Relaxed structures from a DFT study of these cases:
- a 2-atom Cu cluster on Rh(111)
- a single Cu adatom on Rh(111)
- a 3-atom Cu cluster on Rh(111)
- a 4-atom Cu cluster on Rh(111)
- a 5-atom Cu cluster on Rh(111)
- a 6-atom Cu cluster on Rh(111)

They can include metastable forms and reference structures, such as a clean host or a free molecule. Learned potentials proposed many of the starting structures, and made any amorphous part.

A slab (Cu5Rh64), relaxed in PBEsol with the first 32 atoms held:
69
Lattice="10.692 0 0 5.346 9.2596 0 0 0 25.047" pbc="T T F"
Rh 1.336 0.772 1.996
Rh 4.01 0.772 1.996
Rh 6.682 0.772 1.996
Rh 9.356 0.772 1.996
Rh 2.673 3.087 1.996
Rh 5.346 3.087 1.996
Rh 8.019 3.087 1.996
Rh 10.692 3.087 1.996
Rh 4.01 5.401 1.996
Rh 6.682 5.401 1.996
Rh 9.356 5.401 1.996
Rh 12.028 5.401 1.996
Rh 5.346 7.716 1.996
Rh 8.019 7.716 1.996
Rh 10.692 7.716 1.996
Rh 13.365 7.716 1.996
Rh 2.673 1.543 4.178
Rh 5.346 1.543 4.178
Rh 8.019 1.543 4.178
Rh 10.692 1.543 4.178
Rh 4.01 3.858 4.178
Rh 6.682 3.858 4.178
Rh 9.356 3.858 4.178
Rh 12.028 3.858 4.178
Rh 5.346 6.173 4.178
Rh 8.019 6.173 4.178
Rh 10.692 6.173 4.178
Rh 13.365 6.173 4.178
Rh 6.682 8.488 4.178
Rh 9.356 8.488 4.178
Rh 12.028 8.488 4.178
Rh 14.702 8.488 4.178
Rh 0 0.001 6.326
Rh 2.673 0.002 6.333
Rh 5.349 0.002 6.333
Rh 8.022 0 6.325
Rh 4.011 2.314 6.332
Rh 6.689 2.312 6.34
Rh 9.357 2.316 6.33
Rh 12.025 2.312 6.34
Rh 2.675 4.629 6.327
Rh 5.348 4.63 6.327
Rh 8.02 4.632 6.323
Rh 10.694 4.632 6.323
Rh 6.687 6.947 6.328
Rh 9.357 6.949 6.331
Rh 12.027 6.947 6.328
Rh 14.703 6.953 6.338
Rh 9.358 0.777 8.432
Rh 1.378 0.807 8.492
Rh 4.012 0.771 8.489
Rh 6.646 0.807 8.492
Rh 2.68 3.098 8.482
Rh 5.343 3.098 8.482
Rh 8.015 3.112 8.507
Rh 10.7 3.112 8.507
Rh 4.012 5.381 8.478
Rh 6.691 5.396 8.477
Rh 9.358 5.404 8.473
Rh 12.024 5.396 8.476
Rh 5.34 7.665 8.487
Rh 8.031 7.712 8.506
Rh 10.685 7.712 8.507
Rh 13.376 7.666 8.487
Cu 8.105 1.436 10.481
Cu 10.61 1.436 10.481
Cu 6.532 8.554 10.454
Cu 12.184 8.554 10.454
Cu 14.704 8.556 10.504

A slab (Cu5Rh64), relaxed in PBEsol with the first 32 atoms held:
69
Lattice="10.692 0 0 5.346 9.2596 0 0 0 25.047" pbc="T T F"
Rh 1.336 0.772 1.996
Rh 4.01 0.772 1.996
Rh 6.682 0.772 1.996
Rh 9.356 0.772 1.996
Rh 2.673 3.087 1.996
Rh 5.346 3.087 1.996
Rh 8.019 3.087 1.996
Rh 10.692 3.087 1.996
Rh 4.01 5.401 1.996
Rh 6.682 5.401 1.996
Rh 9.356 5.401 1.996
Rh 12.028 5.401 1.996
Rh 5.346 7.716 1.996
Rh 8.019 7.716 1.996
Rh 10.692 7.716 1.996
Rh 13.365 7.716 1.996
Rh 2.673 1.543 4.178
Rh 5.346 1.543 4.178
Rh 8.019 1.543 4.178
Rh 10.692 1.543 4.178
Rh 4.01 3.858 4.178
Rh 6.682 3.858 4.178
Rh 9.356 3.858 4.178
Rh 12.028 3.858 4.178
Rh 5.346 6.173 4.178
Rh 8.019 6.173 4.178
Rh 10.692 6.173 4.178
Rh 13.365 6.173 4.178
Rh 6.682 8.488 4.178
Rh 9.356 8.488 4.178
Rh 12.028 8.488 4.178
Rh 14.702 8.488 4.178
Rh 5.35 0.001 6.333
Rh 8.023 0.001 6.332
Rh 10.691 0.003 6.338
Rh 1.345 2.313 6.316
Rh 4.012 2.318 6.333
Rh 6.679 2.313 6.323
Rh 9.352 2.317 6.329
Rh 2.675 4.631 6.337
Rh 5.349 4.632 6.332
Rh 8.019 4.625 6.329
Rh 10.695 4.632 6.315
Rh 4.011 6.945 6.33
Rh 6.684 6.942 6.338
Rh 12.03 6.945 6.337
Rh 9.358 6.952 6.316
Rh 8.014 9.256 6.333
Rh 10.708 3.073 8.408
Rh 9.352 5.422 8.408
Rh 1.345 0.77 8.49
Rh 4.008 0.771 8.478
Rh 6.676 0.765 8.477
Rh 9.352 0.763 8.519
Rh 2.683 3.086 8.511
Rh 5.337 3.084 8.477
Rh 7.982 3.066 8.499
Rh 4.024 5.405 8.483
Rh 6.673 5.403 8.518
Rh 12.069 5.425 8.509
Rh 5.351 7.719 8.482
Rh 8.022 7.724 8.49
Rh 10.697 7.725 8.511
Rh 13.376 7.727 8.483
Cu 9.52 2.517 10.478
Cu 11.799 3.821 10.479
Cu 8.275 4.673 10.478
Cu 10.545 5.993 10.479
Cu 10.037 4.252 12.033

A slab (Cu5Rh64), relaxed in PBEsol with the first 32 atoms held:
69
Lattice="10.692 0 0 5.346 9.2596 0 0 0 25.047" pbc="T T F"
Rh 1.336 0.772 1.996
Rh 4.01 0.772 1.996
Rh 6.682 0.772 1.996
Rh 9.356 0.772 1.996
Rh 2.673 3.087 1.996
Rh 5.346 3.087 1.996
Rh 8.019 3.087 1.996
Rh 10.692 3.087 1.996
Rh 4.01 5.401 1.996
Rh 6.682 5.401 1.996
Rh 9.356 5.401 1.996
Rh 12.028 5.401 1.996
Rh 5.346 7.716 1.996
Rh 8.019 7.716 1.996
Rh 10.692 7.716 1.996
Rh 13.365 7.716 1.996
Rh 2.673 1.543 4.178
Rh 5.346 1.543 4.178
Rh 8.019 1.543 4.178
Rh 10.692 1.543 4.178
Rh 4.01 3.858 4.178
Rh 6.682 3.858 4.178
Rh 9.356 3.858 4.178
Rh 12.028 3.858 4.178
Rh 5.346 6.173 4.178
Rh 8.019 6.173 4.178
Rh 10.692 6.173 4.178
Rh 13.365 6.173 4.178
Rh 6.682 8.488 4.178
Rh 9.356 8.488 4.178
Rh 12.028 8.488 4.178
Rh 14.702 8.488 4.178
Rh 0.002 0.001 6.33
Rh 2.673 0.001 6.33
Rh 5.348 0.004 6.327
Rh 8.02 0.004 6.327
Rh 4.006 2.316 6.329
Rh 6.683 2.312 6.333
Rh 9.361 2.316 6.329
Rh 12.03 2.32 6.339
Rh 2.679 4.629 6.324
Rh 5.35 4.627 6.322
Rh 8.017 4.627 6.322
Rh 10.688 4.629 6.325
Rh 4.008 6.941 6.335
Rh 6.684 6.948 6.326
Rh 9.36 6.94 6.335
Rh 12.03 6.943 6.323
Rh 12.03 5.401 8.418
Rh 1.338 0.77 8.486
Rh 4.007 0.78 8.48
Rh 6.684 0.771 8.514
Rh 9.361 0.78 8.479
Rh 2.685 3.071 8.512
Rh 5.347 3.086 8.475
Rh 8.02 3.086 8.474
Rh 10.683 3.071 8.513
Rh 4.032 5.396 8.502
Rh 6.684 5.401 8.468
Rh 9.336 5.396 8.502
Rh 5.359 7.716 8.483
Rh 8.009 7.716 8.483
Rh 10.651 7.742 8.477
Rh 13.409 7.742 8.478
Cu 12.03 4.052 10.484
Cu 10.741 6.167 10.467
Cu 13.319 6.166 10.467
Cu 12.03 8.322 10.504
Cu 12.03 6.721 12.323

A slab (Cu5Rh64, net moment 1.6 μB), relaxed in r2SCAN+rVV10 with the first 32 atoms held:
69
Lattice="10.7147 0 0 5.3573 9.2792 0 0 0 25.1" pbc="T T F"
Rh 1.339 0.774 2
Rh 4.019 0.774 2
Rh 6.696 0.774 2
Rh 9.376 0.774 2
Rh 2.679 3.093 2
Rh 5.357 3.093 2
Rh 8.036 3.093 2
Rh 10.715 3.093 2
Rh 4.019 5.412 2
Rh 6.696 5.412 2
Rh 9.376 5.412 2
Rh 12.054 5.412 2
Rh 5.357 7.732 2
Rh 8.036 7.732 2
Rh 10.715 7.732 2
Rh 13.393 7.732 2
Rh 2.679 1.546 4.187
Rh 5.357 1.546 4.187
Rh 8.036 1.546 4.187
Rh 10.715 1.546 4.187
Rh 4.019 3.866 4.187
Rh 6.696 3.866 4.187
Rh 9.376 3.866 4.187
Rh 12.054 3.866 4.187
Rh 5.357 6.186 4.187
Rh 8.036 6.186 4.187
Rh 10.715 6.186 4.187
Rh 13.393 6.186 4.187
Rh 6.696 8.506 4.187
Rh 9.376 8.506 4.187
Rh 12.054 8.506 4.187
Rh 14.733 8.506 4.187
Rh 0 0.001 6.344
Rh 8.039 0 6.343
Rh 4.02 2.319 6.35
Rh 9.377 2.32 6.348
Rh 2.68 4.639 6.345
Rh 5.359 4.639 6.345
Rh 8.037 4.642 6.341
Rh 10.717 4.642 6.341
Rh 6.701 6.962 6.346
Rh 9.377 6.964 6.349
Rh 12.052 6.962 6.346
Rh 2.679 0.002 6.351
Rh 5.36 0.002 6.351
Rh 6.704 2.317 6.358
Rh 12.05 2.317 6.358
Rh 14.734 6.968 6.356
Rh 1.381 0.809 8.52
Rh 4.02 0.773 8.517
Rh 6.66 0.809 8.52
Rh 9.377 0.779 8.46
Rh 2.685 3.105 8.51
Rh 5.355 3.105 8.51
Rh 8.033 3.119 8.535
Rh 10.722 3.119 8.535
Rh 4.02 5.393 8.506
Rh 6.705 5.407 8.505
Rh 9.377 5.415 8.501
Rh 12.05 5.407 8.504
Rh 5.351 7.681 8.515
Rh 8.048 7.728 8.534
Rh 10.707 7.728 8.535
Rh 13.404 7.682 8.515
Cu 8.123 1.439 10.513
Cu 10.633 1.439 10.513
Cu 6.545 8.572 10.486
Cu 12.21 8.572 10.487
Cu 14.735 8.574 10.536

A slab (Cu5Rh64), relaxed in RPBE with the first 32 atoms held:
69
Lattice="10.9002 0 0 5.4501 9.4399 0 0 0 25.5347" pbc="T T F"
Rh 1.362 0.787 2.035
Rh 4.088 0.787 2.035
Rh 6.812 0.787 2.035
Rh 9.538 0.787 2.035
Rh 2.725 3.147 2.035
Rh 5.45 3.147 2.035
Rh 8.175 3.147 2.035
Rh 10.9 3.147 2.035
Rh 4.088 5.506 2.035
Rh 6.812 5.506 2.035
Rh 9.538 5.506 2.035
Rh 12.262 5.506 2.035
Rh 5.45 7.866 2.035
Rh 8.175 7.866 2.035
Rh 10.9 7.866 2.035
Rh 13.625 7.866 2.035
Rh 2.725 1.573 4.259
Rh 5.45 1.573 4.259
Rh 8.175 1.573 4.259
Rh 10.9 1.573 4.259
Rh 4.088 3.933 4.259
Rh 6.812 3.933 4.259
Rh 9.538 3.933 4.259
Rh 12.262 3.933 4.259
Rh 5.45 6.293 4.259
Rh 8.175 6.293 4.259
Rh 10.9 6.293 4.259
Rh 13.625 6.293 4.259
Rh 6.812 8.653 4.259
Rh 9.538 8.653 4.259
Rh 12.262 8.653 4.259
Rh 14.988 8.653 4.259
Rh 8.179 0 6.447
Rh 10.895 0 6.447
Rh 4.087 2.357 6.448
Rh 2.725 4.718 6.443
Rh 5.449 4.718 6.443
Rh 8.174 4.72 6.44
Rh 10.901 4.72 6.44
Rh 6.814 7.082 6.446
Rh 9.537 7.083 6.448
Rh 12.261 7.082 6.446
Rh 2.721 0.001 6.451
Rh 5.453 0.001 6.451
Rh 6.818 2.353 6.459
Rh 9.537 2.356 6.45
Rh 12.256 2.353 6.46
Rh 14.987 7.091 6.461
Rh 4.087 0.784 8.646
Rh 9.537 0.794 8.608
Rh 2.73 3.157 8.641
Rh 5.445 3.157 8.641
Rh 4.087 5.484 8.637
Rh 6.818 5.499 8.634
Rh 9.537 5.505 8.63
Rh 12.257 5.499 8.635
Rh 1.402 0.82 8.661
Rh 6.772 0.82 8.661
Rh 8.168 3.172 8.667
Rh 10.907 3.172 8.667
Rh 5.443 7.814 8.656
Rh 13.632 7.814 8.656
Rh 8.186 7.859 8.664
Rh 10.889 7.859 8.664
Cu 8.249 1.47 10.713
Cu 10.826 1.47 10.713
Cu 6.678 8.707 10.685
Cu 12.397 8.707 10.684
Cu 14.987 8.712 10.736

A slab (Cu5Rh64, net moment 1.2 μB), relaxed in r2SCAN+rVV10 with the first 32 atoms held:
69
Lattice="10.7147 0 0 5.3573 9.2792 0 0 0 25.1" pbc="T T F"
Rh 1.339 0.774 2
Rh 4.019 0.774 2
Rh 6.696 0.774 2
Rh 9.376 0.774 2
Rh 2.679 3.093 2
Rh 5.357 3.093 2
Rh 8.036 3.093 2
Rh 10.715 3.093 2
Rh 4.019 5.412 2
Rh 6.696 5.412 2
Rh 9.376 5.412 2
Rh 12.054 5.412 2
Rh 5.357 7.732 2
Rh 8.036 7.732 2
Rh 10.715 7.732 2
Rh 13.393 7.732 2
Rh 2.679 1.546 4.187
Rh 5.357 1.546 4.187
Rh 8.036 1.546 4.187
Rh 10.715 1.546 4.187
Rh 4.019 3.866 4.187
Rh 6.696 3.866 4.187
Rh 9.376 3.866 4.187
Rh 12.054 3.866 4.187
Rh 5.357 6.186 4.187
Rh 8.036 6.186 4.187
Rh 10.715 6.186 4.187
Rh 13.393 6.186 4.187
Rh 6.696 8.506 4.187
Rh 9.376 8.506 4.187
Rh 12.054 8.506 4.187
Rh 14.733 8.506 4.187
Rh 1.347 2.317 6.332
Rh 6.691 2.316 6.338
Rh 9.371 2.32 6.345
Rh 5.357 4.641 6.349
Rh 8.034 4.635 6.344
Rh 10.717 4.641 6.328
Rh 9.377 6.968 6.332
Rh 13.395 9.278 6.349
Rh 5.36 0.002 6.351
Rh 10.713 0.001 6.356
Rh 4.021 2.321 6.35
Rh 2.68 4.639 6.352
Rh 4.018 6.959 6.35
Rh 6.697 6.958 6.356
Rh 12.054 6.96 6.353
Rh 8.029 9.275 6.355
Rh 10.728 3.08 8.429
Rh 9.371 5.431 8.429
Rh 1.345 0.773 8.521
Rh 4.016 0.772 8.509
Rh 6.691 0.767 8.507
Rh 9.371 0.763 8.545
Rh 2.687 3.092 8.537
Rh 5.35 3.091 8.507
Rh 8 3.072 8.522
Rh 4.029 5.415 8.515
Rh 6.686 5.414 8.545
Rh 12.092 5.435 8.533
Rh 5.361 7.734 8.513
Rh 8.039 7.738 8.521
Rh 10.718 7.74 8.537
Rh 13.401 7.741 8.515
Cu 9.537 2.519 10.502
Cu 11.825 3.828 10.502
Cu 8.289 4.681 10.502
Cu 10.567 6.006 10.502
Cu 10.057 4.26 12.046

A slab (Cu5Rh64), relaxed in RPBE with the first 32 atoms held:
69
Lattice="10.9002 0 0 5.4501 9.4399 0 0 0 25.5347" pbc="T T F"
Rh 1.362 0.787 2.035
Rh 4.088 0.787 2.035
Rh 6.812 0.787 2.035
Rh 9.538 0.787 2.035
Rh 2.725 3.147 2.035
Rh 5.45 3.147 2.035
Rh 8.175 3.147 2.035
Rh 10.9 3.147 2.035
Rh 4.088 5.506 2.035
Rh 6.812 5.506 2.035
Rh 9.538 5.506 2.035
Rh 12.262 5.506 2.035
Rh 5.45 7.866 2.035
Rh 8.175 7.866 2.035
Rh 10.9 7.866 2.035
Rh 13.625 7.866 2.035
Rh 2.725 1.573 4.259
Rh 5.45 1.573 4.259
Rh 8.175 1.573 4.259
Rh 10.9 1.573 4.259
Rh 4.088 3.933 4.259
Rh 6.812 3.933 4.259
Rh 9.538 3.933 4.259
Rh 12.262 3.933 4.259
Rh 5.45 6.293 4.259
Rh 8.175 6.293 4.259
Rh 10.9 6.293 4.259
Rh 13.625 6.293 4.259
Rh 6.812 8.653 4.259
Rh 9.538 8.653 4.259
Rh 12.262 8.653 4.259
Rh 14.988 8.653 4.259
Rh 8.178 0 6.448
Rh 1.368 2.359 6.434
Rh 6.81 2.358 6.44
Rh 5.452 4.722 6.449
Rh 10.901 4.72 6.436
Rh 4.087 7.08 6.447
Rh 9.54 7.085 6.435
Rh 8.169 9.436 6.449
Rh 5.453 0 6.451
Rh 10.898 0.002 6.455
Rh 4.089 2.363 6.45
Rh 9.534 2.363 6.451
Rh 8.176 4.715 6.45
Rh 13.624 4.72 6.456
Rh 6.813 7.076 6.455
Rh 12.263 7.079 6.456
Rh 1.37 0.784 8.648
Rh 4.085 0.785 8.637
Rh 6.806 0.78 8.636
Rh 5.441 3.144 8.636
Rh 10.915 3.131 8.577
Rh 4.101 5.51 8.643
Rh 9.532 5.527 8.577
Rh 5.454 7.868 8.642
Rh 8.177 7.875 8.648
Rh 13.635 7.876 8.643
Rh 9.533 0.777 8.68
Rh 2.733 3.146 8.672
Rh 8.139 3.126 8.667
Rh 6.802 5.507 8.68
Rh 12.301 5.529 8.676
Rh 10.904 7.874 8.672
Cu 9.703 2.555 10.711
Cu 12.037 3.892 10.71
Cu 8.427 4.767 10.711
Cu 10.751 6.119 10.71
Cu 10.233 4.335 12.336

A slab (Cu6Rh64), relaxed in PBEsol with the first 32 atoms held:
70
Lattice="10.692 0 0 5.346 9.2596 0 0 0 25.047" pbc="T T F"
Rh 1.336 0.772 1.996
Rh 4.01 0.772 1.996
Rh 6.682 0.772 1.996
Rh 9.356 0.772 1.996
Rh 2.673 3.087 1.996
Rh 5.346 3.087 1.996
Rh 8.019 3.087 1.996
Rh 10.692 3.087 1.996
Rh 4.01 5.401 1.996
Rh 6.682 5.401 1.996
Rh 9.356 5.401 1.996
Rh 12.028 5.401 1.996
Rh 5.346 7.716 1.996
Rh 8.019 7.716 1.996
Rh 10.692 7.716 1.996
Rh 13.365 7.716 1.996
Rh 2.673 1.543 4.178
Rh 5.346 1.543 4.178
Rh 8.019 1.543 4.178
Rh 10.692 1.543 4.178
Rh 4.01 3.858 4.178
Rh 6.682 3.858 4.178
Rh 9.356 3.858 4.178
Rh 12.028 3.858 4.178
Rh 5.346 6.173 4.178
Rh 8.019 6.173 4.178
Rh 10.692 6.173 4.178
Rh 13.365 6.173 4.178
Rh 6.682 8.488 4.178
Rh 9.356 8.488 4.178
Rh 12.028 8.488 4.178
Rh 14.702 8.488 4.178
Rh 0.002 0.001 6.337
Rh 2.671 0.001 6.331
Rh 5.347 0.009 6.34
Rh 8.024 0.001 6.332
Rh 1.337 2.313 6.331
Rh 4.012 2.316 6.325
Rh 6.683 2.316 6.325
Rh 9.358 2.313 6.331
Rh 2.681 4.627 6.34
Rh 5.347 4.629 6.325
Rh 8.014 4.627 6.339
Rh 10.694 4.629 6.329
Rh 4.013 6.948 6.332
Rh 6.683 6.948 6.331
Rh 9.355 6.946 6.329
Rh 12.032 6.947 6.329
Rh 5.348 3.087 8.433
Rh 4.022 0.726 8.492
Rh 6.674 0.725 8.492
Rh 1.332 0.769 8.512
Rh 9.365 0.769 8.512
Rh 2.64 3.121 8.492
Rh 8.057 3.121 8.492
Rh 10.694 3.084 8.486
Rh 3.965 5.417 8.492
Rh 6.732 5.417 8.492
Rh 9.373 5.411 8.478
Rh 12.016 5.411 8.478
Rh 5.348 7.726 8.512
Rh 8.018 7.719 8.486
Rh 10.694 7.7 8.478
Rh 13.37 7.719 8.487
Cu 2.843 1.642 10.46
Cu 5.348 1.646 10.51
Cu 7.852 1.642 10.46
Cu 4.099 3.808 10.51
Cu 6.596 3.808 10.51
Cu 5.348 5.979 10.46

A slab (Cu6Rh64), relaxed in PBEsol with the first 32 atoms held:
70
Lattice="10.692 0 0 5.346 9.2596 0 0 0 25.047" pbc="T T F"
Rh 1.336 0.772 1.996
Rh 4.01 0.772 1.996
Rh 6.682 0.772 1.996
Rh 9.356 0.772 1.996
Rh 2.673 3.087 1.996
Rh 5.346 3.087 1.996
Rh 8.019 3.087 1.996
Rh 10.692 3.087 1.996
Rh 4.01 5.401 1.996
Rh 6.682 5.401 1.996
Rh 9.356 5.401 1.996
Rh 12.028 5.401 1.996
Rh 5.346 7.716 1.996
Rh 8.019 7.716 1.996
Rh 10.692 7.716 1.996
Rh 13.365 7.716 1.996
Rh 2.673 1.543 4.178
Rh 5.346 1.543 4.178
Rh 8.019 1.543 4.178
Rh 10.692 1.543 4.178
Rh 4.01 3.858 4.178
Rh 6.682 3.858 4.178
Rh 9.356 3.858 4.178
Rh 12.028 3.858 4.178
Rh 5.346 6.173 4.178
Rh 8.019 6.173 4.178
Rh 10.692 6.173 4.178
Rh 13.365 6.173 4.178
Rh 6.682 8.488 4.178
Rh 9.356 8.488 4.178
Rh 12.028 8.488 4.178
Rh 14.702 8.488 4.178
Rh 0.003 0 6.32
Rh 5.344 -0.001 6.325
Rh 4.011 2.316 6.328
Rh 6.69 2.313 6.342
Rh 9.357 2.317 6.32
Rh 12.023 2.312 6.337
Rh 2.675 4.631 6.328
Rh 5.349 4.631 6.332
Rh 8.019 4.631 6.333
Rh 10.69 4.637 6.327
Rh 6.684 6.944 6.334
Rh 9.349 6.941 6.341
Rh 12.027 6.943 6.325
Rh 14.704 6.952 6.342
Rh 8.024 9.254 6.327
Rh 13.362 9.258 6.323
Rh 9.351 0.769 8.411
Rh 1.375 0.799 8.483
Rh 4.019 0.77 8.476
Rh 6.667 0.765 8.511
Rh 2.69 3.096 8.48
Rh 5.336 3.085 8.483
Rh 7.976 3.096 8.5
Rh 10.735 3.106 8.483
Rh 4.004 5.394 8.483
Rh 6.684 5.402 8.49
Rh 9.355 5.406 8.516
Rh 12.032 5.411 8.476
Rh 5.333 7.674 8.5
Rh 8.023 7.713 8.516
Rh 10.693 7.717 8.474
Rh 13.352 7.705 8.511
Cu 8.146 1.522 10.5
Cu 10.697 1.546 10.481
Cu 9.382 3.672 10.484
Cu 6.534 8.603 10.484
Cu 14.747 8.608 10.5
Cu 9.498 0.854 12.337

A slab (Cu6Rh64), relaxed in PBEsol with the first 32 atoms held:
70
Lattice="10.692 0 0 5.346 9.2596 0 0 0 25.047" pbc="T T F"
Rh 1.336 0.772 1.996
Rh 4.01 0.772 1.996
Rh 6.682 0.772 1.996
Rh 9.356 0.772 1.996
Rh 2.673 3.087 1.996
Rh 5.346 3.087 1.996
Rh 8.019 3.087 1.996
Rh 10.692 3.087 1.996
Rh 4.01 5.401 1.996
Rh 6.682 5.401 1.996
Rh 9.356 5.401 1.996
Rh 12.028 5.401 1.996
Rh 5.346 7.716 1.996
Rh 8.019 7.716 1.996
Rh 10.692 7.716 1.996
Rh 13.365 7.716 1.996
Rh 2.673 1.543 4.178
Rh 5.346 1.543 4.178
Rh 8.019 1.543 4.178
Rh 10.692 1.543 4.178
Rh 4.01 3.858 4.178
Rh 6.682 3.858 4.178
Rh 9.356 3.858 4.178
Rh 12.028 3.858 4.178
Rh 5.346 6.173 4.178
Rh 8.019 6.173 4.178
Rh 10.692 6.173 4.178
Rh 13.365 6.173 4.178
Rh 6.682 8.488 4.178
Rh 9.356 8.488 4.178
Rh 12.028 8.488 4.178
Rh 14.702 8.488 4.178
Rh 2.671 0.002 6.337
Rh 5.344 -0.001 6.331
Rh 8.022 0 6.322
Rh 4.011 2.313 6.331
Rh 6.688 2.315 6.335
Rh 9.356 2.32 6.323
Rh 12.024 2.31 6.344
Rh 2.674 4.629 6.327
Rh 5.347 4.629 6.327
Rh 8.02 4.635 6.323
Rh 10.693 4.63 6.328
Rh 6.69 6.946 6.327
Rh 12.022 6.944 6.326
Rh 4.014 6.952 6.334
Rh 9.357 6.95 6.339
Rh 5.349 9.258 6.32
Rh 9.355 0.777 8.417
Rh 1.367 0.809 8.509
Rh 4.012 0.772 8.489
Rh 6.647 0.799 8.484
Rh 2.68 3.099 8.482
Rh 5.344 3.096 8.484
Rh 8.016 3.108 8.499
Rh 10.695 3.102 8.519
Rh 4.01 5.385 8.479
Rh 6.69 5.397 8.478
Rh 9.358 5.401 8.478
Rh 12.024 5.396 8.477
Rh 5.339 7.672 8.481
Rh 8.033 7.712 8.507
Rh 10.7 7.721 8.52
Rh 13.366 7.672 8.481
Cu 10.566 1.389 10.52
Cu 8.087 1.51 10.467
Cu 6.55 8.536 10.461
Cu 14.743 8.484 10.487
Cu 12.235 8.59 10.52
Cu 8.328 0.136 12.325

A slab (Cu6Rh64, net moment 1.8 μB), relaxed in r2SCAN+rVV10 with the first 32 atoms held:
70
Lattice="10.7147 0 0 5.3573 9.2792 0 0 0 25.1" pbc="T T F"
Rh 1.339 0.774 2
Rh 4.019 0.774 2
Rh 6.696 0.774 2
Rh 9.376 0.774 2
Rh 2.679 3.093 2
Rh 5.357 3.093 2
Rh 8.036 3.093 2
Rh 10.715 3.093 2
Rh 4.019 5.412 2
Rh 6.696 5.412 2
Rh 9.376 5.412 2
Rh 12.054 5.412 2
Rh 5.357 7.732 2
Rh 8.036 7.732 2
Rh 10.715 7.732 2
Rh 13.393 7.732 2
Rh 2.679 1.546 4.187
Rh 5.357 1.546 4.187
Rh 8.036 1.546 4.187
Rh 10.715 1.546 4.187
Rh 4.019 3.866 4.187
Rh 6.696 3.866 4.187
Rh 9.376 3.866 4.187
Rh 12.054 3.866 4.187
Rh 5.357 6.186 4.187
Rh 8.036 6.186 4.187
Rh 10.715 6.186 4.187
Rh 13.393 6.186 4.187
Rh 6.696 8.506 4.187
Rh 9.376 8.506 4.187
Rh 12.054 8.506 4.187
Rh 14.733 8.506 4.187
Rh 2.677 0.001 6.349
Rh 8.041 0.001 6.35
Rh 1.339 2.318 6.349
Rh 4.021 2.321 6.343
Rh 6.697 2.321 6.343
Rh 9.378 2.318 6.349
Rh 5.359 4.639 6.343
Rh 10.716 4.638 6.347
Rh 4.021 6.963 6.349
Rh 6.697 6.962 6.349
Rh 9.375 6.961 6.347
Rh 12.058 6.961 6.347
Rh 0.001 0.001 6.355
Rh 5.359 0.008 6.358
Rh 2.687 4.636 6.358
Rh 8.031 4.636 6.357
Rh 4.031 0.727 8.52
Rh 6.688 0.727 8.52
Rh 1.335 0.77 8.54
Rh 9.385 0.77 8.54
Rh 2.645 3.127 8.52
Rh 5.359 3.094 8.461
Rh 8.074 3.127 8.52
Rh 10.717 3.091 8.514
Rh 3.973 5.428 8.52
Rh 6.746 5.428 8.52
Rh 9.393 5.423 8.506
Rh 12.041 5.423 8.506
Rh 5.36 7.742 8.54
Rh 8.035 7.735 8.514
Rh 10.717 7.716 8.506
Rh 13.398 7.735 8.515
Cu 2.849 1.645 10.492
Cu 5.359 1.65 10.543
Cu 7.869 1.645 10.492
Cu 4.108 3.816 10.542
Cu 6.61 3.817 10.542
Cu 5.359 5.992 10.492

A slab (Cu6Rh64), relaxed in RPBE with the first 32 atoms held:
70
Lattice="10.9002 0 0 5.4501 9.4399 0 0 0 25.5347" pbc="T T F"
Rh 1.362 0.787 2.035
Rh 4.088 0.787 2.035
Rh 6.812 0.787 2.035
Rh 9.538 0.787 2.035
Rh 2.725 3.147 2.035
Rh 5.45 3.147 2.035
Rh 8.175 3.147 2.035
Rh 10.9 3.147 2.035
Rh 4.088 5.506 2.035
Rh 6.812 5.506 2.035
Rh 9.538 5.506 2.035
Rh 12.262 5.506 2.035
Rh 5.45 7.866 2.035
Rh 8.175 7.866 2.035
Rh 10.9 7.866 2.035
Rh 13.625 7.866 2.035
Rh 2.725 1.573 4.259
Rh 5.45 1.573 4.259
Rh 8.175 1.573 4.259
Rh 10.9 1.573 4.259
Rh 4.088 3.933 4.259
Rh 6.812 3.933 4.259
Rh 9.538 3.933 4.259
Rh 12.262 3.933 4.259
Rh 5.45 6.293 4.259
Rh 8.175 6.293 4.259
Rh 10.9 6.293 4.259
Rh 13.625 6.293 4.259
Rh 6.812 8.653 4.259
Rh 9.538 8.653 4.259
Rh 12.262 8.653 4.259
Rh 14.988 8.653 4.259
Rh 2.723 0.001 6.449
Rh 8.176 0.001 6.449
Rh 1.363 2.358 6.449
Rh 4.091 2.362 6.445
Rh 6.808 2.362 6.445
Rh 9.537 2.358 6.449
Rh 5.45 4.715 6.446
Rh 10.9 4.718 6.445
Rh 4.089 7.08 6.449
Rh 6.81 7.08 6.449
Rh 9.536 7.08 6.445
Rh 12.264 7.08 6.445
Rh 0 0 6.454
Rh 5.45 0.011 6.462
Rh 2.734 4.714 6.462
Rh 8.165 4.714 6.462
Rh 5.45 3.146 8.606
Rh 10.9 3.143 8.643
Rh 9.553 5.515 8.637
Rh 12.247 5.515 8.637
Rh 10.9 7.848 8.637
Rh 8.172 7.868 8.643
Rh 13.628 7.868 8.643
Rh 4.097 0.738 8.66
Rh 6.803 0.738 8.66
Rh 1.353 0.781 8.669
Rh 9.546 0.781 8.669
Rh 2.688 3.178 8.66
Rh 8.211 3.179 8.66
Rh 4.041 5.522 8.66
Rh 6.859 5.522 8.66
Rh 5.45 7.876 8.669
Cu 2.875 1.66 10.689
Cu 5.449 1.665 10.741
Cu 8.024 1.66 10.689
Cu 4.166 3.887 10.741
Cu 6.732 3.887 10.741
Cu 5.449 6.119 10.689
